Relaxed surfaces of Sr2GeSe2S2 (Ama2)

Miller indices refer to the conventional cell with roughly a = 10.2 Å, b = 10.5 Å, c = 7.3 Å. A slab's termination, or an adsorbate's site, needn't be the most stable one. Unless it was free, the lattice is the bulk crystal's, which may come from another functional.

A (110) slab with H added as an adsorbate (6 Ge, 1 H, 12 S, 12 Se and 12 Sr atoms), relaxed in r2SCAN+rVV10 with the first 22 atoms held:
43
Lattice="7.2455 0 0 0 14.3606 0 0 0 25.9326" pbc="T T F"
Se 0.834 12.951 6.552
S 6.282 8.112 6.699
S 4.951 0.895 6.875
Se 1.603 5.405 6.871
Sr 3.683 7.46 7.816
Ge 6.644 14.257 7.87
Sr 3.557 3.228 8.125
Ge 0.029 6.678 8.067
Sr 7.142 10.51 8.239
Sr 3.063 13.697 8.601
Se 0.826 1.377 9.149
S 5.571 5.528 9.092
S 5.728 12.804 9.341
Se 1.2 7.986 9.677
Se 4.775 9.337 10.146
S 2.421 4.488 10.503
S 1.631 11.697 10.467
Se 4.607 1.61 10.611
Sr 6.952 3.699 11.062
Ge 3.298 10.64 11.501
Sr 3.636 6.831 11.716
Sr 7.033 14.011 11.716
Ge 3.294 3.027 11.92
Sr 6.92 9.95 12.395
S 1.607 1.971 12.909
S 2.377 9.133 12.862
Se 4.631 12.014 12.865
Se 4.754 4.312 13.292
Se 1.137 5.706 13.709
S 5.873 0.84 14.215
S 5.479 8.112 14.337
Se 0.921 12.288 14.25
Sr 3.157 14.353 14.613
Sr 7.204 3.193 15.179
Ge 7.172 6.95 15.348
Sr 3.243 10.357 15.3
Sr 3.606 6.147 15.612
Ge 6.973 13.881 15.74
S 4.676 12.566 16.542
Se 1.494 8.179 16.596
S 6.204 5.511 16.723
Se 1.309 1.005 16.825
H 4.416 13.045 17.768

A (110) slab with H added as an adsorbate (6 Ge, 1 H, 12 S, 12 Se and 12 Sr atoms, net moment 1 μB), relaxed in r2SCAN+rVV10 with the first 22 atoms held:
43
Lattice="7.2455 0 0 0 14.3606 0 0 0 25.9326" pbc="T T F"
Se 0.834 12.951 6.552
S 6.282 8.112 6.699
S 4.951 0.895 6.875
Se 1.603 5.405 6.871
Sr 3.683 7.46 7.816
Ge 6.644 14.257 7.87
Sr 3.557 3.228 8.125
Ge 0.029 6.678 8.067
Sr 7.142 10.51 8.239
Sr 3.063 13.697 8.601
Se 0.826 1.377 9.149
S 5.571 5.528 9.092
S 5.728 12.804 9.341
Se 1.2 7.986 9.677
Se 4.775 9.337 10.146
S 2.421 4.488 10.503
S 1.631 11.697 10.467
Se 4.607 1.61 10.611
Sr 6.952 3.699 11.062
Ge 3.298 10.64 11.501
Sr 3.636 6.831 11.716
Sr 7.033 14.011 11.716
Ge 3.292 3.026 11.919
Sr 6.917 9.95 12.398
S 1.607 1.969 12.908
S 2.375 9.134 12.86
Se 4.631 12.013 12.864
Se 4.753 4.308 13.292
Se 1.136 5.705 13.706
S 5.882 0.834 14.222
S 5.477 8.107 14.335
Se 0.917 12.294 14.257
Sr 3.163 14.348 14.618
Sr 7.206 3.195 15.177
Ge 7.17 6.947 15.347
Sr 3.242 10.351 15.304
Sr 3.605 6.143 15.613
Ge 6.99 13.891 15.749
S 4.653 12.554 16.546
Se 1.491 8.173 16.596
S 6.203 5.507 16.721
Se 1.324 1.019 16.821
H 4.334 13.022 17.764

A (110) slab with H added as an adsorbate (6 Ge, 1 H, 12 S, 12 Se and 12 Sr atoms, net moment 1 μB), relaxed in r2SCAN+rVV10 with the first 22 atoms held:
43
Lattice="7.2455 0 0 0 14.3606 0 0 0 25.9326" pbc="T T F"
Se 0.834 12.951 6.552
S 6.282 8.112 6.699
S 4.951 0.895 6.875
Se 1.603 5.405 6.871
Sr 3.683 7.46 7.816
Ge 6.644 14.257 7.87
Sr 3.557 3.228 8.125
Ge 0.029 6.678 8.067
Sr 7.142 10.51 8.239
Sr 3.063 13.697 8.601
Se 0.826 1.377 9.149
S 5.571 5.528 9.092
S 5.728 12.804 9.341
Se 1.2 7.986 9.677
Se 4.775 9.337 10.146
S 2.421 4.488 10.503
S 1.631 11.697 10.467
Se 4.607 1.61 10.611
Sr 6.952 3.699 11.062
Ge 3.298 10.64 11.501
Sr 3.636 6.831 11.716
Sr 7.033 14.011 11.716
Ge 3.302 3.02 11.93
Sr 6.973 9.955 12.318
Se 4.634 12.074 12.774
S 1.639 1.955 12.959
S 2.425 9.203 12.973
Se 4.786 4.318 13.275
Se 1.251 5.645 13.778
S 5.735 0.868 14.082
S 5.475 8.039 14.15
Se 0.816 12.27 14.288
Sr 3.077 14.298 14.817
Sr 7.156 3.144 15.184
Ge 7.169 6.951 15.297
Sr 3.873 10.435 15.308
Sr 3.698 6.169 15.632
Ge 6.679 13.792 15.554
S 4.994 12.832 16.593
S 6.267 5.518 16.738
Se 0.88 0.737 16.86
Se 2.224 8.465 16.97
H 2.983 8.394 18.232

A (110) slab with H added as an adsorbate (6 Ge, 1 H, 12 S, 12 Se and 12 Sr atoms, net moment 1 μB), relaxed in r2SCAN+rVV10 with the first 22 atoms held:
43
Lattice="7.2455 0 0 0 14.3606 0 0 0 25.9326" pbc="T T F"
Se 0.834 12.951 6.552
S 6.282 8.112 6.699
S 4.951 0.895 6.875
Se 1.603 5.405 6.871
Sr 3.683 7.46 7.816
Ge 6.644 14.257 7.87
Sr 3.557 3.228 8.125
Ge 0.029 6.678 8.067
Sr 7.142 10.51 8.239
Sr 3.063 13.697 8.601
Se 0.826 1.377 9.149
S 5.571 5.528 9.092
S 5.728 12.804 9.341
Se 1.2 7.986 9.677
Se 4.775 9.337 10.146
S 2.421 4.488 10.503
S 1.631 11.697 10.467
Se 4.607 1.61 10.611
Sr 6.952 3.699 11.062
Ge 3.298 10.64 11.501
Sr 3.636 6.831 11.716
Sr 7.033 14.011 11.716
Ge 3.296 3.027 11.924
Sr 6.917 9.942 12.382
S 1.631 1.955 12.924
S 2.376 9.14 12.866
Se 4.633 12.006 12.857
Se 4.758 4.321 13.289
Se 1.142 5.723 13.706
S 5.875 0.875 14.21
S 5.485 8.134 14.347
Se 0.891 12.31 14.273
Sr 3.205 14.294 14.661
Sr 7.222 3.22 15.172
Sr 3.198 10.386 15.322
Ge 7.173 6.962 15.352
Sr 3.611 6.17 15.617
Ge 6.991 13.954 15.733
H 5.485 11.749 16.106
Se 1.486 8.18 16.612
S 6.205 5.514 16.717
Se 1.328 1.016 16.812
S 4.575 12.509 16.75

A (110) slab with H added as an adsorbate (6 Ge, 1 H, 12 S, 12 Se and 12 Sr atoms, net moment 1 μB), relaxed in r2SCAN+rVV10 with the first 22 atoms held:
43
Lattice="7.2455 0 0 0 14.3606 0 0 0 25.9326" pbc="T T F"
Se 0.834 12.951 6.552
S 6.282 8.112 6.699
S 4.951 0.895 6.875
Se 1.603 5.405 6.871
Sr 3.683 7.46 7.816
Ge 6.644 14.257 7.87
Sr 3.557 3.228 8.125
Ge 0.029 6.678 8.067
Sr 7.142 10.51 8.239
Sr 3.063 13.697 8.601
Se 0.826 1.377 9.149
S 5.571 5.528 9.092
S 5.728 12.804 9.341
Se 1.2 7.986 9.677
Se 4.775 9.337 10.146
S 2.421 4.488 10.503
S 1.631 11.697 10.467
Se 4.607 1.61 10.611
Sr 6.952 3.699 11.062
Ge 3.298 10.64 11.501
Sr 3.636 6.831 11.716
Sr 7.033 14.011 11.716
Ge 3.284 3.017 11.92
Sr 6.921 9.902 12.387
Se 4.617 12.043 12.837
S 1.604 1.944 12.926
S 2.395 9.164 12.882
Se 4.771 4.302 13.25
Se 1.076 5.743 13.603
S 5.926 0.8 14.296
S 5.448 8.082 14.303
Se 0.909 12.238 14.359
Sr 3.174 0.057 14.775
Sr 7.175 3.31 15.168
Ge 7.178 6.983 15.302
Sr 3.502 10.296 15.291
Sr 3.507 5.878 15.697
Ge 6.591 13.517 15.693
Se 2.773 2.812 16.354
Se 1.551 8.191 16.498
S 4.773 12.64 16.572
S 6.231 5.575 16.718
H 2.622 2.677 17.806

A (110) slab (6 Ge, 12 S, 12 Se and 12 Sr atoms), relaxed in r2SCAN+rVV10 with the first 22 atoms held:
42
Lattice="7.2455 0 0 0 14.3606 0 0 0 25.9326" pbc="T T F"
Se 0.834 12.951 6.552
S 6.282 8.112 6.699
S 4.951 0.895 6.875
Se 1.603 5.405 6.871
Sr 3.683 7.46 7.816
Ge 6.644 14.257 7.87
Sr 3.557 3.228 8.125
Ge 0.029 6.678 8.067
Sr 7.142 10.51 8.239
Sr 3.063 13.697 8.601
Se 0.826 1.377 9.149
S 5.571 5.528 9.092
S 5.728 12.804 9.341
Se 1.2 7.986 9.677
Se 4.775 9.337 10.146
S 2.421 4.488 10.503
S 1.631 11.697 10.467
Se 4.607 1.61 10.611
Sr 6.952 3.699 11.062
Ge 3.298 10.64 11.501
Sr 3.636 6.831 11.716
Sr 7.033 14.011 11.716
Ge 3.298 3.022 11.932
Sr 6.952 9.963 12.371
Se 4.607 12.052 12.821
S 2.419 9.175 12.93
S 1.631 1.963 12.964
Se 4.776 4.325 13.288
Se 1.203 5.676 13.757
S 5.733 0.86 14.092
S 5.57 8.137 14.344
Se 0.828 12.285 14.282
Sr 3.067 14.327 14.826
Sr 7.146 3.155 15.194
Sr 3.558 10.435 15.308
Ge 0.03 6.986 15.366
Sr 3.685 6.203 15.621
Ge 6.648 13.765 15.562
Se 1.604 8.258 16.563
S 4.952 12.77 16.557
S 6.288 5.549 16.736
Se 0.839 0.711 16.876

A (110) slab (6 Ge, 12 S, 12 Se and 12 Sr atoms), relaxed in r2SCAN+rVV10:
42
Lattice="7.247 0 0 0 14.3704 0 0 0 25.9335" pbc="T T F"
Se 0.837 12.963 7.807
S 6.289 8.123 7.95
S 4.953 0.897 8.128
Se 1.604 5.412 8.123
Sr 3.687 7.466 9.064
Ge 6.647 14.268 9.121
Ge 0.032 6.687 9.319
Sr 3.559 3.234 9.376
Sr 7.145 10.52 9.49
Sr 3.065 13.712 9.858
S 5.574 5.535 10.343
Se 0.825 1.38 10.401
S 5.73 12.814 10.592
Se 1.204 7.997 10.927
Se 4.777 9.346 11.395
S 1.633 11.708 11.718
S 2.421 4.494 11.754
Se 4.608 1.614 11.863
Sr 6.954 3.702 12.312
Ge 3.299 10.647 12.751
Sr 3.639 6.838 12.967
Sr 7.035 14.023 12.967
Ge 3.299 3.028 13.183
Sr 6.954 9.973 13.621
Se 4.608 12.061 14.071
S 1.633 1.967 14.215
S 2.421 9.181 14.179
Se 4.777 4.329 14.539
Se 1.204 5.678 15.007
S 5.73 0.861 15.341
Se 0.825 12.296 15.532
S 5.574 8.141 15.59
Sr 3.065 14.334 16.076
Sr 7.145 3.155 16.443
Ge 0.032 6.989 16.615
Sr 3.559 10.441 16.558
Ge 6.647 13.778 16.812
Sr 3.687 6.209 16.869
Se 1.604 8.263 17.81
S 4.953 12.778 17.805
S 6.289 5.553 17.984
Se 0.837 0.712 18.127

A (100) slab (8 Ge, 16 S, 16 Se and 16 Sr atoms), relaxed in r2SCAN+rVV10:
56
Lattice="7.247 0 0 0 10.2836 0 0 0 35.4756" pbc="T T F"
Sr 0.024 0.089 8.099
Se 5.086 2.214 8.345
Se 0.968 7.49 8.278
S 2.462 4.235 9.976
Ge 3.52 2.318 10.122
S 1.904 0.724 10.188
S 5.255 5.958 10.151
Ge 6.865 7.458 10.209
Sr 3.21 8.212 10.314
S 5.824 9.439 10.279
Sr 6.965 3.581 10.512
Se 4.711 2.211 12.173
Se 0.957 7.257 12.164
Sr 7.237 0.033 12.7
Sr 3.54 5.112 12.659
Se 1.106 2.983 13.339
Se 4.642 8.135 13.323
S 6.002 0.901 15.223
Ge 6.944 2.915 15.243
S 5.304 4.426 15.216
S 2.324 6.019 15.212
Sr 6.876 7.03 15.241
Ge 3.28 8.027 15.232
S 1.65 9.556 15.234
Sr 3.299 1.84 15.252
Se 1.059 2.997 17.163
Se 4.636 8.145 17.159
Sr 3.589 5.143 17.723
Sr 7.212 -0.001 17.753
Se 4.682 2.145 18.313
Se 1.012 7.28 18.317
Ge 3.32 2.227 20.233
Sr 6.923 3.302 20.224
S 5.274 5.87 20.241
Ge 6.904 7.398 20.244
Sr 3.252 8.395 20.235
S 1.681 0.715 20.26
S 2.378 4.241 20.253
S 5.947 9.406 20.264
Se 4.729 2.159 22.136
Se 1.019 7.29 22.152
Sr 7.163 0.03 22.817
Sr 3.613 5.108 22.776
Se 1.087 2.931 23.303
Se 4.58 8.169 23.312
Sr 3.342 1.56 24.963
S 2.2 5.986 25.197
Sr 6.833 7.214 25.161
S 5.528 4.418 25.288
Ge 3.241 7.968 25.267
S 1.631 9.468 25.324
Ge 7.143 2.824 25.353
S 6.086 0.907 25.499
Se 1.462 2.928 27.131
Se 4.591 7.936 27.198
Sr 3.647 5.053 27.377

A (010) slab (4 Ge, 8 S, 8 Se and 8 Sr atoms), relaxed in r2SCAN+rVV10:
28
Lattice="7.247 0 0 0 10.0378 0 0 0 25.6836" pbc="T T F"
Sr 7.072 5.142 8.177
S 6.17 2.438 8.465
S 1.479 7.477 8.465
Sr 3.515 2.387 9.719
Se 4.564 9.433 9.734
Se 4.636 5.675 9.834
Ge 3.152 7.559 9.9
Ge 7.046 2.42 10.525
Se 1.176 0.573 10.741
Se 1.181 4.333 10.68
Sr 6.918 7.853 10.949
S 2.345 7.486 11.974
S 5.38 2.493 12.056
Sr 3.612 4.992 12.85
Sr 3.612 10.011 12.834
S 5.38 7.512 13.627
S 2.345 2.467 13.71
Sr 6.918 2.834 14.734
Se 1.176 5.592 14.942
Se 1.181 9.352 15.004
Ge 7.046 7.439 15.159
Se 4.636 0.656 15.85
Ge 3.152 2.54 15.784
Se 4.564 4.414 15.95
Sr 3.515 7.406 15.965
S 1.479 2.458 17.218
S 6.17 7.457 17.218
Sr 7.072 0.123 17.506

A (010) slab (4 Ge, 8 S, 8 Se and 8 Sr atoms), relaxed in r2SCAN+rVV10:
28
Lattice="7.247 0 0 0 10.0378 0 0 0 29.3713" pbc="T T F"
S 5.467 7.528 7.622
Ge 6.846 7.528 9.247
Se 0.967 5.568 9.364
Sr 3.266 7.528 9.412
Se 0.967 9.488 9.364
S 5.591 7.528 11.23
Sr 7.124 5.263 12.092
Sr 7.124 9.793 12.092
S 6.15 2.509 12.733
S 1.771 7.528 13.016
Sr 3.561 2.509 14.029
Se 4.806 5.639 14.506
Ge 3.394 7.528 14.534
Se 4.806 9.418 14.506
Ge 7.017 2.509 14.837
Se 1.183 0.62 14.866
Se 1.183 4.399 14.866
Sr 7.184 7.528 15.343
S 5.394 2.509 16.355
S 2.527 7.528 16.638
Sr 3.5 0.244 17.28
Sr 3.5 4.775 17.28
S 1.967 2.509 18.142
Se 4.59 0.549 20.007
Sr 6.89 2.509 19.96
Se 4.59 4.469 20.007
Ge 3.223 2.509 20.124
S 1.843 2.509 21.749

A (110) slab (10 Ge, 20 S, 20 Se and 20 Sr atoms), relaxed in r2SCAN+rVV10 with the first 26 atoms held:
70
Lattice="7.247 0 0 0 14.3704 0 0 0 33.1166" pbc="T T F"
Ge 3.332 3.013 13.194
Sr 6.919 9.925 13.46
Se 4.691 12.08 14.046
S 2.369 9.226 14.142
S 1.69 1.926 14.255
Se 4.691 4.284 14.642
Se 1.067 5.711 14.883
S 5.314 8.07 15.27
S 5.992 0.77 15.383
Se 1.067 12.286 15.479
Sr 3.296 0.071 16.065
Ge 6.955 6.983 16.331
Sr 7.242 3.158 16.558
Sr 3.619 10.343 16.558
Ge 6.955 13.704 16.785
Sr 3.296 6.245 17.052
Se 1.067 8.4 17.638
S 5.992 5.547 17.734
S 5.314 12.617 17.846
Se 1.067 0.605 18.233
Se 4.691 2.032 18.475
S 1.69 4.391 18.862
S 2.369 11.461 18.974
Se 4.691 8.607 19.07
Sr 6.919 10.762 19.656
Ge 3.332 3.304 19.923
Se 0.873 12.978 7.783
S 6.259 8.101 7.96
S 4.999 0.922 8.12
Se 1.581 5.397 8.151
Sr 3.662 7.443 9.084
Ge 6.693 14.288 9.11
Ge 0.007 6.677 9.34
Sr 3.587 3.23 9.401
Sr 7.153 10.529 9.439
Sr 3.11 13.722 9.823
Se 0.867 1.398 10.394
S 5.562 5.53 10.386
S 5.772 12.826 10.572
Se 1.176 8.009 10.932
Se 4.726 9.372 11.336
S 1.666 11.736 11.684
S 2.414 4.457 11.766
Se 4.655 1.591 11.896
Sr 6.941 3.724 12.416
Ge 3.313 10.679 12.749
Sr 7.167 14.01 12.918
Sr 3.616 6.819 12.998
Sr 3.616 13.868 20.119
Sr 7.167 6.676 20.199
Ge 3.313 10.008 20.368
Sr 6.941 2.592 20.7
Se 4.655 4.726 21.221
S 2.414 1.859 21.35
S 1.666 8.95 21.433
Se 4.726 11.315 21.781
Se 1.176 12.678 22.184
S 5.772 7.861 22.545
S 5.562 0.787 22.731
Se 0.867 4.918 22.723
Sr 3.11 6.965 23.293
Sr 3.587 3.087 23.715
Sr 7.153 10.158 23.677
Ge 0.007 14.01 23.777
Ge 6.693 6.399 24.006
Sr 3.662 13.244 24.033
Se 1.581 0.919 24.965
S 4.999 5.394 24.997
S 6.259 12.586 25.157
Se 0.873 7.709 25.334

A (111) slab (12 Ge, 24 S, 24 Se and 24 Sr atoms), relaxed in r2SCAN+rVV10 with the first 40 atoms held:
84
Lattice="11.8459 0 0 -2.2469 12.3783 0 0 0 30.705" pbc="T T F"
Se 2.13 2.252 12.195
Sr -0.814 5.865 12.223
Se 1.007 8.441 12.195
Sr -1.938 12.054 12.223
Sr 8.507 1.547 12.802
Sr 7.384 7.736 12.802
Sr 5.057 3.833 12.924
Sr 3.934 10.022 12.924
S 5.547 0.621 13.08
S 4.423 6.811 13.08
S 10.63 3.402 13.637
S 9.507 9.591 13.637
S 10.431 0.3 14.909
Se 1.259 5.657 14.917
S 9.307 6.489 14.909
Se 0.136 11.846 14.917
Ge 4.385 0.711 14.989
Ge 3.262 6.9 14.989
S 3.808 2.838 15.307
Se 7.374 3.204 15.34
Ge 9.464 4.294 15.311
S 2.685 9.028 15.307
Se 6.25 9.393 15.34
Ge 8.341 10.484 15.311
Sr 0.914 2.319 15.352
Sr -0.209 8.508 15.352
Se 5.645 0.06 16.874
Se 4.521 6.249 16.874
Sr 8.815 1.22 17.325
Se 10.636 3.796 17.297
Sr 7.691 7.409 17.325
Se 9.512 9.985 17.297
Sr 5.167 3.091 17.903
Sr 4.043 9.28 17.903
Sr 1.717 5.377 18.026
Sr 0.593 11.566 18.026
S 2.206 2.165 18.182
S 1.083 8.354 18.182
S 7.29 4.946 18.739
S 6.167 11.135 18.739
S 7.349 5.376 7.823
S 7.011 11.133 8
Sr -2.099 12.221 8.14
Sr 7.583 8.285 8.238
S 2.08 1.966 8.395
S 0.882 8.176 8.393
Sr 9.343 3.807 9.146
S 0.37 4.819 9.79
Ge 6.341 5.407 9.8
Se 3.618 10.438 9.761
Ge 5.665 11.586 9.78
S 7.371 1.382 9.886
Se 4.428 4.112 9.911
S -0.289 11.147 10.032
Sr 4.325 0.776 10.148
Ge -0.105 8.923 10.141
Ge 1.019 2.737 10.167
Sr 2.813 6.878 10.162
S 5.758 7.515 10.198
Se 10.808 1.508 10.292
Se 9.599 7.87 10.38
Se 7.827 4.736 11.629
Se 6.767 10.966 11.805
S 6.146 8.087 19.863
Se 9.752 7.26 20.03
Se 10.914 1.108 20.131
S 7.091 1.767 20.139
Ge -0.096 8.437 20.134
Ge 1.097 2.293 20.178
Se 2.895 10.853 20.288
Sr 9.596 4.065 20.4
Ge 6.209 5.906 20.387
Sr 8.262 10.178 20.429
S -0.759 10.584 20.379
Se 3.94 5.239 20.503
Ge 5.005 11.924 20.463
S 0.649 4.398 20.603
Sr 4.079 8.357 21.813
Se 2.583 1.568 21.978
Sr 5.226 3.02 22.046
Se 1.079 8.01 22.178
Se 7.195 5.348 22.437
Sr 0.898 11.068 22.491
Se 5.822 11.063 22.482

A (113) slab (10 Ge, 20 S, 20 Se and 20 Sr atoms), relaxed in r2SCAN+rVV10 with the first 29 atoms held:
70
Lattice="11.8459 0 0 -4.042 13.7903 0 0 0 28.3472" pbc="T T F"
Ge 0.076 11.192 11.884
Ge 2.379 4.864 12.029
Sr 3.161 1.108 12.228
S 8.425 5.2 12.279
Se -2.014 11.905 12.71
Se 0.377 5.754 12.9
Sr 4.175 8.456 12.909
S 6.266 12.175 12.958
S 0.201 1.524 13.1
Sr 6.809 2.794 13.224
Sr 3.372 12.491 13.373
Se 1.248 10.059 13.588
S -2.098 8.218 13.708
Se 3.639 3.908 13.778
Ge 8.582 6.379 14.174
Ge 10.885 0.051 14.318
Sr 7.625 10.085 14.518
S 5.085 0.387 14.569
Se 6.491 7.092 15
Se 8.882 0.941 15.19
Sr 0.834 3.643 15.199
S 2.926 7.362 15.248
S 4.664 10.501 15.39
Sr -0.573 11.771 15.514
Sr 0.032 7.678 15.663
Se 9.753 5.246 15.878
S 6.408 3.405 15.997
Se -3.744 12.885 16.068
Ge 5.242 1.566 16.463
S 7.621 1.588 7.507
S 5.04 8.264 8.177
S 6.277 11.73 8.661
S 8.902 4.601 9.093
Sr 3.533 13.052 9.113
Sr 2.285 8.377 9.23
Ge 7.72 2.694 9.342
Ge 5.639 9.839 9.589
Sr 6.287 5.994 9.935
S -0.19 9.738 10.136
Se 5.614 3.073 10.366
S 1.808 3.288 10.55
Se 3.646 10.492 10.763
Sr 7.568 13.239 10.775
S 3.504 6.435 10.923
Sr -1.948 7.553 11.017
Se 8.82 1.241 11.071
S 1.164 13.003 11.16
Sr 10.772 3.579 11.28
Se 7.001 8.814 11.255
Ge 3.517 8.971 16.657
S -2.292 9.576 16.66
Sr 4.202 5.261 16.756
Se 3.156 2.325 17.153
S -0.463 2.314 17.549
Se 1.561 9.958 17.467
Sr 5.311 12.525 17.456
S 1.103 5.57 17.604
Sr 8.578 2.852 17.743
Se 6.555 0.453 18.099
Sr 8.382 7.272 18.052
S -0.71 12.271 18.443
Se 4.615 7.923 18.478
Ge -2.178 10.666 18.695
Ge -0.055 4.053 18.945
Sr 1.41 0.597 19.036
Se 7.604 11.584 19.429
Sr 1.327 7.75 19.528
Se 9.716 4.946 19.67
Se -1.58 8.79 20.001
Se 1.315 3.373 20.629

A (131) slab (8 Ge, 16 S, 16 Se and 16 Sr atoms), relaxed in r2SCAN+rVV10 with the first 20 atoms held:
56
Lattice="11.8459 0 0 -5.5569 10.6642 0 0 0 28.1436" pbc="T T F"
Sr 0.393 7.077 12.039
Se 0.789 1.622 12.543
Ge 1.96 3.666 12.644
Sr 6.257 0.836 13.042
Ge 4.822 9.165 13.205
Se 3.563 7.172 13.28
S -1.223 9.121 13.622
Se 4.051 3.321 13.679
S 9.218 0.301 13.846
Sr 6.367 5.816 13.78
S 7.616 3.247 14.038
S 0.794 5.008 13.984
Se 6.825 8.872 14.415
Sr -1.336 3.052 14.522
Sr 2.609 0.845 15
Se -2.552 6.054 15.504
Ge -1.38 8.098 15.604
Sr 2.917 5.269 16.002
Se 5.78 0.94 16.241
Ge 7.039 2.933 16.166
S 5.165 0.47 7.786
Sr 4.091 2.623 9.366
Se -1.425 7.843 9.627
Ge -0.41 9.939 9.59
Se 7.119 2.645 9.911
Sr 3.863 7.174 10.34
S 2.211 4.693 10.599
Se 1.793 9.585 10.609
Ge 8.033 4.536 10.756
S 6.864 6.341 10.867
S 5.477 9.441 11.026
S 4.026 0.529 11.123
Sr 9.699 1.293 11.054
Se -1.648 4.403 11.339
Sr -3.464 9.068 11.644
S 0.998 2.878 16.556
Se 0.684 7.723 16.614
S 5.874 4.738 16.725
S 4.265 7.682 16.8
Sr 3.038 10.228 16.778
S -2.487 9.406 17.008
Se 9.086 2.643 17.261
Sr 7.023 7.665 17.535
Sr -0.54 5.069 17.876
Se 5.907 10.526 18.221
Ge 0.859 1.816 18.614
Ge 3.669 7.392 18.984
Sr -0.267 10.26 18.996
Se 2.321 5.47 19.08
Se 2.979 1.522 19.494
Sr 4.938 3.908 19.626
S 2.547 9.229 19.567
S -0.314 3.123 19.973
Sr 9.355 1.18 20.174
S 6.63 1.76 20.2
Se 5.628 6.933 20.183

A (231) slab (8 Ge, 16 S, 16 Se and 16 Sr atoms), relaxed in r2SCAN+rVV10 with the first 24 atoms held:
56
Lattice="11.8459 0 0 1.0933 11.9754 0 0 0 28.4774" pbc="T T F"
S 6.167 5.373 12.026
Ge 11.767 2.363 12.102
Se 8.389 10.546 12.867
S 11.805 8.694 12.973
Sr 8.296 3.662 13.116
Sr 2.92 9.65 13.116
S 11.191 4.152 13.296
Se 1.181 0.97 13.53
Se 2.91 4.468 13.482
Ge 5.001 5.467 13.92
Se 8.641 6.868 14.144
Sr 11.316 11.666 14.201
Sr 4.351 1.827 14.432
S 4.844 7.624 14.491
Ge 10.644 7.962 14.739
S 5.043 10.972 14.662
Se 6.172 4.17 15.504
S 9.589 2.318 15.61
Sr 0.703 3.274 15.752
Sr 7.173 9.262 15.752
S 10.067 9.751 15.933
Se 1.787 10.067 16.118
Se 11.903 6.57 16.167
Ge 3.877 11.066 16.557
S 2.849 9.667 7.648
Sr 2.034 0.114 9.146
Se 11.695 7.704 9.095
S 8.188 11.601 9.309
Ge 1.904 8.826 9.386
S 1.196 3.015 10.333
Sr 10.445 10.218 10.504
Sr 3.99 4.011 10.73
Se 3.348 7.362 10.742
S 1.448 10.592 10.758
Se 5.061 10.865 11.07
Ge 7.22 11.841 11.214
Se 9.742 1.361 11.525
Sr 0.679 6.092 11.546
S 5.879 1.995 11.895
Sr 6.38 8.284 11.893
Se 6.493 0.453 16.748
Sr 9.149 4.974 16.752
Sr 3.184 7.469 17.015
S 2.586 1.237 17.139
S 3.01 4.632 17.196
Ge 8.468 1.495 17.466
Se 4.997 9.719 18.118
Sr 11.694 9.027 18.211
Sr 4.982 2.747 18.345
Se 9.953 0.086 18.725
S 7.886 3.238 18.707
Se 11.452 4.003 18.669
Ge 1.779 4.902 19.068
Sr 0.766 1.441 19.494
S 1.721 7.064 19.557
Se 2.819 3.443 20.603

A (201) slab (10 Ge, 20 S, 20 Se and 20 Sr atoms), relaxed in r2SCAN+rVV10 with the first 28 atoms held:
70
Lattice="10.2836 0 0 0 17.6304 0 0 0 26.9429" pbc="T T F"
S 5.869 8.733 11.826
S 4.415 17.548 11.826
Se 7.286 5.17 11.952
Se 2.997 13.986 11.952
S 9.396 8.175 12.212
S 0.888 16.991 12.212
Sr 3.277 7.413 12.74
Sr 7.006 16.229 12.74
Ge 7.388 7.383 12.761
Ge 2.896 16.199 12.761
Sr 5.142 2.74 12.924
Sr 5.142 11.555 12.924
Se 8.139 1.526 13.054
Se 2.145 10.341 13.054
S 0.727 5.754 13.889
S 9.557 14.569 13.889
Se 2.145 2.192 14.015
Se 8.139 11.007 14.015
S 4.254 5.196 14.275
S 6.03 14.012 14.275
Ge 2.246 4.405 14.824
Sr 8.419 4.434 14.803
Sr 1.864 13.25 14.803
Ge 8.038 13.22 14.824
Sr 0 8.576 14.987
Sr 0 17.391 14.987
Se 7.286 7.362 15.117
Se 2.997 16.177 15.117
S 4.892 5.749 7.997
S 5.392 14.565 7.997
Se 3.31 2.131 8.071
S 1.253 5.328 8.081
Se 6.974 10.946 8.071
S 9.031 14.143 8.081
Ge 3.143 4.458 8.685
Ge 7.141 13.273 8.685
Sr 7.281 4.447 8.828
Sr 3.002 13.262 8.828
Sr 4.872 8.612 8.862
Sr 5.412 17.427 8.862
S 9.667 2.938 9.769
S 0.617 11.753 9.769
Se 1.999 8.19 9.887
Se 8.284 17.006 9.887
S 6.171 2.279 10.116
S 4.113 11.094 10.116
Ge 8.201 1.567 10.727
Ge 2.083 10.382 10.727
Sr 1.896 1.744 10.762
Sr 8.387 10.559 10.762
Sr 0.305 5.652 10.862
Sr 9.979 14.467 10.862
Se 3.173 4.516 11.1
Se 7.111 13.332 11.1
Se 2.896 8.107 15.602
Se 7.388 16.922 15.602
S 5.984 2.968 15.867
S 4.3 11.783 15.867
Sr 3.579 1.631 16.735
Sr 6.704 10.446 16.735
Ge 7.189 1.293 16.817
Ge 3.094 10.108 16.817
S 9.235 2.111 16.856
S 1.049 10.926 16.856
Sr 4.632 6.235 16.968
Sr 5.651 15.05 16.968
Se 2.165 4.342 17.174
Se 8.119 13.157 17.174
Se 5.753 0.416 18.516
Se 4.531 9.231 18.516
